Relaxed crystal structures

Cu5Au5Al2 (C2/m), relaxed in r2SCAN:
{"group": "C2/m", "cell": {"a": 11.563, "b": 3.815, "c": 8.786, "beta": 116.01}, "sites": [["Cu", "2a", 0, 0, 0], ["Cu", "4i", 0.0773, 0, 0.7424], ["Cu", "4i", 0.1653, 0, 0.501], ["Au", "2d", 0, 0.5, 0.5], ["Au", "4i", 0.2372, 0, 0.2571], ["Au", "4i", 0.3501, 0, 0.0204], ["Al", "4i", 0.4158, 0, 0.7406]]}

TbCu16Au4In3 (P-43m), relaxed in r2SCAN:
{"group": "P-43m", "cell": {"a": 6.988}, "sites": [["Tb", "1a", 0, 0, 0], ["In", "3c", 0, 0.5, 0.5], ["Au", "4e", 0.2482, 0.2482, 0.2482], ["Cu", "4e", 0.6241, 0.6241, 0.6241], ["Cu", "12i", 0.128, 0.128, 0.619]]}

CuAu4Ga (Cmmm), relaxed in r2SCAN:
{"group": "Cmmm", "cell": {"a": 4.133, "b": 11.309, "c": 4.14}, "sites": [["Cu", "2a", 0, 0, 0], ["Au", "4i", 0, 0.3445, 0], ["Au", "4j", 0, 0.1535, 0.5], ["Ga", "2c", 0.5, 0, 0.5]]}

Cu2Ag3Al (P-62m), relaxed in r2SCAN:
{"group": "P-62m", "cell": {"a": 4.808, "c": 4.477}, "sites": [["Cu", "2c", "1/3", "2/3", 0], ["Ag", "3g", 0.3343, 0, 0.5], ["Al", "1a", 0, 0, 0]]}
